Relaxed structures from a DFT study of the reaction MoCl5 → MoCl4* + Cl* (dissociative adsorption) on bare Cu(111)

They can include metastable forms and reference structures, such as a clean host or a free molecule. Learned potentials proposed many of the starting structures, and made any amorphous part.

A slab (Cu64), relaxed in r2SCAN+rVV10 with the first 32 atoms held:
64
Lattice="10.07 0 0 -5.035 8.7209 0 0 0 27.5" pbc="T T F"
Cu 0 1.454 6
Cu 2.518 1.454 6
Cu 5.035 1.454 6
Cu 7.553 1.454 6
Cu -1.259 3.634 6
Cu 1.259 3.634 6
Cu 3.776 3.634 6
Cu 6.294 3.634 6
Cu -2.517 5.814 6
Cu 0 5.814 6
Cu 2.517 5.814 6
Cu 5.035 5.814 6
Cu -3.776 7.994 6
Cu -1.259 7.994 6
Cu 1.259 7.994 6
Cu 3.776 7.994 6
Cu 1.259 0.727 8.055
Cu 3.776 0.727 8.055
Cu 6.294 0.727 8.055
Cu 8.811 0.727 8.055
Cu 0 2.907 8.055
Cu 2.517 2.907 8.055
Cu 5.035 2.907 8.055
Cu 7.552 2.907 8.055
Cu -1.259 5.087 8.055
Cu 1.259 5.087 8.055
Cu 3.776 5.087 8.055
Cu 6.294 5.087 8.055
Cu -2.518 7.267 8.055
Cu 0 7.267 8.055
Cu 2.518 7.267 8.055
Cu 5.035 7.267 8.055
Cu 2.51 0.004 10.1
Cu 5.027 0.004 10.1
Cu 7.545 0.004 10.101
Cu 10.061 0.005 10.1
Cu 1.251 2.185 10.1
Cu 3.768 2.185 10.1
Cu 6.285 2.185 10.101
Cu 8.803 2.184 10.101
Cu -0.007 4.364 10.101
Cu 2.509 4.365 10.1
Cu 5.027 4.366 10.1
Cu 7.544 4.366 10.101
Cu -1.267 6.546 10.1
Cu 1.252 6.545 10.101
Cu 3.768 6.545 10.1
Cu 6.286 6.545 10.099
Cu -0.01 1.459 12.137
Cu 2.508 1.458 12.137
Cu 5.026 1.458 12.135
Cu 7.543 1.458 12.139
Cu -1.268 3.639 12.139
Cu 1.25 3.639 12.138
Cu 3.767 3.639 12.137
Cu 6.284 3.639 12.137
Cu -2.527 5.82 12.136
Cu -0.009 5.819 12.138
Cu 2.509 5.82 12.136
Cu 5.026 5.819 12.134
Cu -3.786 7.999 12.137
Cu -1.268 7.999 12.135
Cu 1.25 7.999 12.137
Cu 3.766 7.999 12.136

A slab (Cl5Cu64Mo, net moment 2.8 μB), relaxed in r2SCAN+rVV10 with the first 32 atoms held:
70
Lattice="10.07 0 0 -5.035 8.7209 0 0 0 27.5" pbc="T T F"
Cu 0 1.454 6
Cu 2.518 1.454 6
Cu 5.035 1.454 6
Cu 7.553 1.454 6
Cu -1.259 3.634 6
Cu 1.259 3.634 6
Cu 3.776 3.634 6
Cu 6.294 3.634 6
Cu -2.517 5.814 6
Cu 0 5.814 6
Cu 2.517 5.814 6
Cu 5.035 5.814 6
Cu -3.776 7.994 6
Cu -1.259 7.994 6
Cu 1.259 7.994 6
Cu 3.776 7.994 6
Cu 1.259 0.727 8.055
Cu 3.776 0.727 8.055
Cu 6.294 0.727 8.055
Cu 8.811 0.727 8.055
Cu 0 2.907 8.055
Cu 2.517 2.907 8.055
Cu 5.035 2.907 8.055
Cu 7.552 2.907 8.055
Cu -1.259 5.087 8.055
Cu 1.259 5.087 8.055
Cu 3.776 5.087 8.055
Cu 6.294 5.087 8.055
Cu -2.518 7.267 8.055
Cu 0 7.267 8.055
Cu 2.518 7.267 8.055
Cu 5.035 7.267 8.055
Cu 5.021 0.004 10.102
Cu 7.548 0.004 10.075
Cu -1.263 2.195 10.1
Cu 1.257 2.185 10.093
Cu 3.769 2.179 10.093
Cu 6.286 2.194 10.106
Cu 7.545 4.345 10.076
Cu -0.02 4.363 10.133
Cu 2.507 4.363 10.095
Cu 5.053 4.376 10.147
Cu 1.251 6.535 10.101
Cu 3.779 6.535 10.107
Cu -1.23 6.563 10.111
Cu 6.272 6.551 10.075
Cu -5.028 8.717 10.101
Cu -2.527 8.709 10.137
Cu -2.513 5.826 11.979
Cu 7.545 1.425 12.1
Cu -0.003 1.459 12.108
Cu 2.5 1.478 12.13
Cu 5.025 1.468 12.113
Cu 1.265 3.616 12.133
Cu 3.763 3.634 12.129
Cu 2.519 5.811 12.116
Cu 1.278 8.013 12.098
Cu 3.743 8.013 12.101
Cu -1.276 3.608 12.185
Cu 6.271 3.621 12.199
Cu 0.009 5.815 12.196
Cu 5.008 5.814 12.198
Cu -3.813 8.006 12.187
Cu -1.256 8.012 12.207
Cl 7.59 3.762 14.256
Cl 5.83 6.86 14.257
Cl 0.543 5.532 14.447
Mo -1.804 6.194 14.469
Cl -1.177 8.546 14.468
Cl -2.099 6.016 16.749

A slab (Cl5Cu64Mo, net moment 2.8 μB), relaxed in r2SCAN+rVV10 with the first 32 atoms held:
70
Lattice="10.07 0 0 -5.035 8.7209 0 0 0 27.5" pbc="T T F"
Cu 0 1.454 6
Cu 2.518 1.454 6
Cu 5.035 1.454 6
Cu 7.553 1.454 6
Cu -1.259 3.634 6
Cu 1.259 3.634 6
Cu 3.776 3.634 6
Cu 6.294 3.634 6
Cu -2.517 5.814 6
Cu 0 5.814 6
Cu 2.517 5.814 6
Cu 5.035 5.814 6
Cu -3.776 7.994 6
Cu -1.259 7.994 6
Cu 1.259 7.994 6
Cu 3.776 7.994 6
Cu 1.259 0.727 8.055
Cu 3.776 0.727 8.055
Cu 6.294 0.727 8.055
Cu 8.811 0.727 8.055
Cu 0 2.907 8.055
Cu 2.517 2.907 8.055
Cu 5.035 2.907 8.055
Cu 7.552 2.907 8.055
Cu -1.259 5.087 8.055
Cu 1.259 5.087 8.055
Cu 3.776 5.087 8.055
Cu 6.294 5.087 8.055
Cu -2.518 7.267 8.055
Cu 0 7.267 8.055
Cu 2.518 7.267 8.055
Cu 5.035 7.267 8.055
Cu 2.51 0.015 10.115
Cu 5.033 0.014 10.117
Cu -1.263 2.187 10.084
Cu 1.265 2.186 10.106
Cu 3.771 2.16 10.09
Cu 6.278 2.186 10.106
Cu 0.011 4.356 10.121
Cu 2.488 4.377 10.091
Cu 5.056 4.377 10.092
Cu 7.532 4.356 10.119
Cu -1.263 6.542 10.089
Cu 1.257 6.54 10.102
Cu 3.772 6.526 10.134
Cu 6.285 6.54 10.103
Cu 2.509 8.714 10.09
Cu 5.034 8.715 10.089
Cu 3.772 3.657 11.977
Cu -0.032 1.446 12.101
Cu 7.57 1.445 12.101
Cu -1.265 3.634 12.118
Cu -2.5 5.819 12.127
Cu -0.032 5.82 12.13
Cu -3.781 8.005 12.113
Cu -1.266 7.989 12.124
Cu 1.252 8.006 12.115
Cu 3.77 8.03 12.108
Cu 2.509 1.432 12.191
Cu 5.031 1.433 12.191
Cu 1.232 3.623 12.188
Cu 6.31 3.625 12.188
Cu 2.494 5.827 12.196
Cu 5.044 5.83 12.205
Cl 1.967 2.622 14.251
Cl 5.533 2.641 14.252
Mo 3.74 4.42 14.464
Cl 1.999 6.126 14.452
Cl 5.465 6.136 14.47
Cl 3.735 4.066 16.743

A slab (Cl5Cu64Mo, net moment 2.8 μB), relaxed in r2SCAN+rVV10 with the first 32 atoms held:
70
Lattice="10.07 0 0 -5.035 8.7209 0 0 0 27.5" pbc="T T F"
Cu 0 1.454 6
Cu 2.518 1.454 6
Cu 5.035 1.454 6
Cu 7.553 1.454 6
Cu -1.259 3.634 6
Cu 1.259 3.634 6
Cu 3.776 3.634 6
Cu 6.294 3.634 6
Cu -2.517 5.814 6
Cu 0 5.814 6
Cu 2.517 5.814 6
Cu 5.035 5.814 6
Cu -3.776 7.994 6
Cu -1.259 7.994 6
Cu 1.259 7.994 6
Cu 3.776 7.994 6
Cu 1.259 0.727 8.055
Cu 3.776 0.727 8.055
Cu 6.294 0.727 8.055
Cu 8.811 0.727 8.055
Cu 0 2.907 8.055
Cu 2.517 2.907 8.055
Cu 5.035 2.907 8.055
Cu 7.552 2.907 8.055
Cu -1.259 5.087 8.055
Cu 1.259 5.087 8.055
Cu 3.776 5.087 8.055
Cu 6.294 5.087 8.055
Cu -2.518 7.267 8.055
Cu 0 7.267 8.055
Cu 2.518 7.267 8.055
Cu 5.035 7.267 8.055
Cu 2.513 0.006 10.084
Cu 5.041 0.006 10.106
Cu 10.054 0.006 10.106
Cu -1.238 2.197 10.092
Cu 1.238 2.175 10.119
Cu 3.788 2.176 10.121
Cu 6.264 2.196 10.092
Cu 7.548 4.346 10.134
Cu -0.009 4.359 10.103
Cu 2.513 4.362 10.089
Cu 5.033 4.36 10.102
Cu -1.26 6.535 10.089
Cu 6.285 6.534 10.09
Cu 1.251 6.556 10.115
Cu 3.774 6.555 10.116
Cu 2.513 8.701 10.09
Cu 7.548 1.477 11.978
Cu 2.511 1.453 12.118
Cu 1.276 3.639 12.127
Cu 3.744 3.639 12.13
Cu -2.524 5.85 12.109
Cu -0.005 5.825 12.113
Cu 2.511 5.809 12.124
Cu 5.028 5.826 12.115
Cu -3.759 7.986 12.101
Cu -1.29 7.986 12.101
Cu 0.017 1.445 12.189
Cu 5.008 1.443 12.189
Cu 6.27 3.647 12.197
Cu -1.25 3.65 12.206
Cu 1.25 7.972 12.19
Cu 3.773 7.974 12.189
Cl 5.748 0.446 14.254
Cl 9.306 0.466 14.253
Mo 7.515 2.248 14.466
Cl -0.827 3.963 14.47
Cl 5.769 3.95 14.452
Cl 7.513 1.909 16.748

A slab (Cl5Cu64Mo, net moment 2.8 μB), relaxed in r2SCAN+rVV10 with the first 32 atoms held:
70
Lattice="10.07 0 0 -5.035 8.7209 0 0 0 27.5" pbc="T T F"
Cu 0 1.454 6
Cu 2.518 1.454 6
Cu 5.035 1.454 6
Cu 7.552 1.454 6
Cu -1.259 3.634 6
Cu 1.259 3.634 6
Cu 3.776 3.634 6
Cu 6.294 3.634 6
Cu -2.518 5.814 6
Cu 0 5.814 6
Cu 2.518 5.814 6
Cu 5.035 5.814 6
Cu -3.776 7.994 6
Cu -1.259 7.994 6
Cu 1.259 7.994 6
Cu 3.776 7.994 6
Cu 1.259 0.727 8.056
Cu 3.776 0.727 8.056
Cu 6.294 0.727 8.056
Cu 8.811 0.727 8.056
Cu 0 2.907 8.056
Cu 2.518 2.907 8.056
Cu 5.035 2.907 8.056
Cu 7.552 2.907 8.056
Cu -1.259 5.087 8.056
Cu 1.259 5.087 8.056
Cu 3.776 5.087 8.056
Cu 6.294 5.087 8.056
Cu -2.518 7.267 8.056
Cu 0 7.267 8.056
Cu 2.518 7.267 8.056
Cu 5.035 7.267 8.056
Cu 2.508 0.004 10.093
Cu 5.028 0.017 10.101
Cu 7.55 0.013 10.108
Cu 1.258 2.183 10.092
Cu 3.787 2.188 10.14
Cu 6.291 2.164 10.075
Cu 8.784 2.195 10.146
Cu -2.506 4.369 10.076
Cu -0.012 4.356 10.107
Cu 2.515 4.355 10.103
Cu 4.996 4.383 10.111
Cu -1.276 6.538 10.101
Cu 1.252 6.544 10.075
Cu 3.779 6.546 10.102
Cu 6.298 6.532 10.132
Cu 5.033 8.718 10.096
Cu 6.275 3.641 11.978
Cu 2.499 1.438 12.127
Cu 0.002 1.453 12.128
Cu 1.247 3.627 12.113
Cu 0.021 5.832 12.102
Cu 2.484 5.833 12.098
Cu -3.77 8.02 12.138
Cu -1.27 7.999 12.107
Cu 1.252 7.968 12.101
Cu 3.769 8.008 12.118
Cu 5.034 1.426 12.192
Cu 7.559 1.442 12.199
Cu -1.242 3.631 12.196
Cu 3.754 3.641 12.212
Cu -2.495 5.819 12.185
Cu 5.024 5.832 12.19
Cl 6.244 1.677 14.258
Cl -1.994 4.725 14.258
Cl 5.047 6.5 14.431
Cl 3.271 3.516 14.476
Mo 5.625 4.124 14.466
Cl 5.917 3.978 16.75

A slab (Cl5Cu64Mo, net moment 2.9 μB), relaxed in r2SCAN+rVV10 with the first 32 atoms held:
70
Lattice="10.07 0 0 -5.035 8.7209 0 0 0 27.5" pbc="T T F"
Cu 0 1.454 6
Cu 2.518 1.454 6
Cu 5.035 1.454 6
Cu 7.553 1.454 6
Cu -1.259 3.634 6
Cu 1.259 3.634 6
Cu 3.776 3.634 6
Cu 6.294 3.634 6
Cu -2.517 5.814 6
Cu 0 5.814 6
Cu 2.517 5.814 6
Cu 5.035 5.814 6
Cu -3.776 7.994 6
Cu -1.259 7.994 6
Cu 1.259 7.994 6
Cu 3.776 7.994 6
Cu 1.259 0.727 8.055
Cu 3.776 0.727 8.055
Cu 6.294 0.727 8.055
Cu 8.811 0.727 8.055
Cu 0 2.907 8.055
Cu 2.517 2.907 8.055
Cu 5.035 2.907 8.055
Cu 7.552 2.907 8.055
Cu -1.259 5.087 8.055
Cu 1.259 5.087 8.055
Cu 3.776 5.087 8.055
Cu 6.294 5.087 8.055
Cu -2.518 7.267 8.055
Cu 0 7.267 8.055
Cu 2.518 7.267 8.055
Cu 5.035 7.267 8.055
Cu 5.005 0.017 10.041
Cu 2.522 0 10.1
Cu 7.582 0.02 10.067
Cu 1.249 2.186 10.086
Cu 3.779 2.177 10.1
Cu 8.786 2.18 10.117
Cu -0.013 4.383 10.117
Cu 2.513 4.377 10.108
Cu 5.041 4.363 10.102
Cu 7.544 4.366 10.105
Cu 1.256 6.505 10.068
Cu 3.783 6.537 10.132
Cu 6.294 6.534 10.102
Cu 5.019 8.717 10.108
Cu 6.291 2.175 10.172
Cu -1.256 6.545 10.172
Cu 1.247 8.001 11.891
Cu 0 1.462 12.123
Cu 2.471 1.48 12.124
Cu -1.242 3.624 12.097
Cu 1.251 3.629 12.123
Cu 3.744 3.625 12.088
Cu -3.785 8.026 12.088
Cu 4.995 1.452 12.18
Cu 6.285 3.599 12.173
Cu -2.492 5.839 12.173
Cu 2.519 5.802 12.186
Cu 5.033 5.815 12.162
Cu -1.278 8.029 12.18
Cu 3.787 7.999 12.185
Cu 7.554 1.434 12.268
Cu 0.017 5.822 12.267
Cl 6.357 5.05 14.004
Cl 3.308 6.807 14.349
Mo 1.19 8.031 14.297
Cl 4.101 0.539 14.369
Cl 7.446 1.389 14.606
Cl -0.001 5.936 14.606

A slab (Cl5Cu64Mo, net moment 3 μB), relaxed in r2SCAN+rVV10 with the first 32 atoms held:
70
Lattice="10.07 0 0 -5.035 8.7209 0 0 0 27.5" pbc="T T F"
Cu 0 1.454 6
Cu 2.518 1.454 6
Cu 5.035 1.454 6
Cu 7.553 1.454 6
Cu -1.259 3.634 6
Cu 1.259 3.634 6
Cu 3.776 3.634 6
Cu 6.294 3.634 6
Cu -2.517 5.814 6
Cu 0 5.814 6
Cu 2.517 5.814 6
Cu 5.035 5.814 6
Cu -3.776 7.994 6
Cu -1.259 7.994 6
Cu 1.259 7.994 6
Cu 3.776 7.994 6
Cu 1.259 0.727 8.055
Cu 3.776 0.727 8.055
Cu 6.294 0.727 8.055
Cu 8.811 0.727 8.055
Cu 0 2.907 8.055
Cu 2.517 2.907 8.055
Cu 5.035 2.907 8.055
Cu 7.552 2.907 8.055
Cu -1.259 5.087 8.055
Cu 1.259 5.087 8.055
Cu 3.776 5.087 8.055
Cu 6.294 5.087 8.055
Cu -2.518 7.267 8.055
Cu 0 7.267 8.055
Cu 2.518 7.267 8.055
Cu 5.035 7.267 8.055
Cu 4.998 0.019 10.061
Cu 7.581 0.018 10.059
Cu 1.255 2.185 10.089
Cu 3.783 2.178 10.108
Cu 8.798 2.179 10.106
Cu -0.006 4.382 10.11
Cu 2.516 4.381 10.111
Cu 5.037 4.359 10.103
Cu 7.542 4.359 10.102
Cu -1.269 6.536 10.134
Cu 1.255 6.523 10.079
Cu 3.779 6.535 10.134
Cu 6.29 6.535 10.101
Cu -2.51 8.717 10.112
Cu 5.021 8.718 10.111
Cu 6.29 2.174 10.168
Cu 1.257 8.035 11.917
Cu 0.021 1.458 12.133
Cu 2.486 1.458 12.132
Cu -1.231 3.63 12.091
Cu 1.252 3.631 12.125
Cu 3.737 3.63 12.093
Cu -3.782 8.021 12.102
Cu 4.994 1.449 12.226
Cu 7.585 1.449 12.222
Cu 6.289 3.602 12.161
Cu -2.51 5.821 12.158
Cu 0.005 5.808 12.201
Cu 2.5 5.809 12.205
Cu 5.016 5.821 12.158
Cu -1.276 7.995 12.174
Cu 3.783 7.996 12.169
Cl 6.289 5.058 13.997
Mo 1.254 8.537 14.32
Cl -0.512 6.816 14.375
Cl 3.001 6.794 14.379
Cl 4.589 1.536 14.545
Cl 8.011 1.512 14.542

A slab (Cl5Cu64Mo, net moment 3 μB), relaxed in r2SCAN+rVV10 with the first 32 atoms held:
70
Lattice="10.07 0 0 -5.035 8.7209 0 0 0 27.5" pbc="T T F"
Cu 0 1.454 6
Cu 2.518 1.454 6
Cu 5.035 1.454 6
Cu 7.553 1.454 6
Cu -1.259 3.634 6
Cu 1.259 3.634 6
Cu 3.776 3.634 6
Cu 6.294 3.634 6
Cu -2.517 5.814 6
Cu 0 5.814 6
Cu 2.517 5.814 6
Cu 5.035 5.814 6
Cu -3.776 7.994 6
Cu -1.259 7.994 6
Cu 1.259 7.994 6
Cu 3.776 7.994 6
Cu 1.259 0.727 8.055
Cu 3.776 0.727 8.055
Cu 6.294 0.727 8.055
Cu 8.811 0.727 8.055
Cu 0 2.907 8.055
Cu 2.517 2.907 8.055
Cu 5.035 2.907 8.055
Cu 7.552 2.907 8.055
Cu -1.259 5.087 8.055
Cu 1.259 5.087 8.055
Cu 3.776 5.087 8.055
Cu 6.294 5.087 8.055
Cu -2.518 7.267 8.055
Cu 0 7.267 8.055
Cu 2.518 7.267 8.055
Cu 5.035 7.267 8.055
Cu 0.014 0.009 10.114
Cu 5.03 0.001 10.124
Cu 7.548 0.011 10.09
Cu -1.264 2.19 10.137
Cu 1.261 2.189 10.08
Cu 3.791 2.175 10.121
Cu 6.289 2.183 10.124
Cu 7.553 4.317 10.065
Cu -0.024 4.378 10.149
Cu 2.515 4.358 10.087
Cu 5.035 4.361 10.099
Cu 3.775 6.537 10.102
Cu -1.234 6.561 10.052
Cu 1.247 6.561 10.124
Cu 6.254 6.566 10.065
Cu -2.523 8.699 10.156
Cu -2.526 5.813 11.89
Cu 0.032 1.467 12.108
Cu 2.503 1.466 12.126
Cu 1.267 3.637 12.124
Cu 3.738 3.635 12.141
Cu 6.284 3.658 12.146
Cu 2.515 5.807 12.102
Cu 3.792 7.989 12.093
Cu 4.988 1.467 12.167
Cu 7.614 1.474 12.151
Cu 0.015 5.832 12.202
Cu 5.01 5.819 12.157
Cu -1.272 7.985 12.186
Cu 1.304 7.978 12.165
Cu -1.251 3.658 12.269
Cu -3.789 7.988 12.276
Cl 6.364 0.829 13.97
Cl 5.215 4.386 14.313
Mo -2.739 5.652 14.296
Cl -0.649 6.91 14.355
Cl -1.438 3.629 14.609
Cl -3.97 7.731 14.602

A slab (Cl5Cu64Mo, net moment 3 μB), relaxed in r2SCAN+rVV10 with the first 32 atoms held:
70
Lattice="10.07 0 0 -5.035 8.7209 0 0 0 27.5" pbc="T T F"
Cu 0 1.454 6
Cu 2.518 1.454 6
Cu 5.035 1.454 6
Cu 7.552 1.454 6
Cu -1.259 3.634 6
Cu 1.259 3.634 6
Cu 3.776 3.634 6
Cu 6.294 3.634 6
Cu -2.518 5.814 6
Cu 0 5.814 6
Cu 2.518 5.814 6
Cu 5.035 5.814 6
Cu -3.776 7.994 6
Cu -1.259 7.994 6
Cu 1.259 7.994 6
Cu 3.776 7.994 6
Cu 1.259 0.727 8.056
Cu 3.776 0.727 8.056
Cu 6.294 0.727 8.056
Cu 8.811 0.727 8.056
Cu 0 2.907 8.056
Cu 2.518 2.907 8.056
Cu 5.035 2.907 8.056
Cu 7.552 2.907 8.056
Cu -1.259 5.087 8.056
Cu 1.259 5.087 8.056
Cu 3.776 5.087 8.056
Cu 6.294 5.087 8.056
Cu -2.518 7.267 8.056
Cu 0 7.267 8.056
Cu 2.518 7.267 8.056
Cu 5.035 7.267 8.056
Cu 2.513 0.016 10.113
Cu 5.033 0.011 10.106
Cu 7.549 0.009 10.103
Cu 10.059 0.006 10.101
Cu 3.77 2.145 10.06
Cu 1.246 2.18 10.136
Cu 8.802 2.179 10.103
Cu 0.011 4.351 10.112
Cu 2.497 4.372 10.078
Cu 5.062 4.384 10.06
Cu 7.541 4.357 10.106
Cu -1.26 6.541 10.089
Cu 1.273 6.536 10.112
Cu 6.278 6.536 10.113
Cu 3.77 6.551 10.136
Cu 6.284 2.186 10.166
Cu 3.805 3.617 11.915
Cu -1.252 3.669 12.093
Cu -2.509 5.839 12.132
Cu -0.01 5.819 12.124
Cu -3.761 7.986 12.103
Cu -1.276 7.974 12.131
Cu 1.231 7.971 12.093
Cu 2.505 1.448 12.178
Cu 5.006 1.429 12.223
Cu 0.005 1.466 12.159
Cu 7.519 1.473 12.159
Cu 1.252 3.651 12.203
Cu 6.301 3.671 12.222
Cu 2.499 5.811 12.203
Cu 5.033 5.828 12.179
Cu 3.768 7.984 12.159
Cl 8.778 0.746 13.997
Mo 4.262 3.355 14.312
Cl 1.884 2.699 14.374
Cl 3.64 5.742 14.374
Cl 4.885 1.02 14.541
Cl 6.596 3.983 14.54
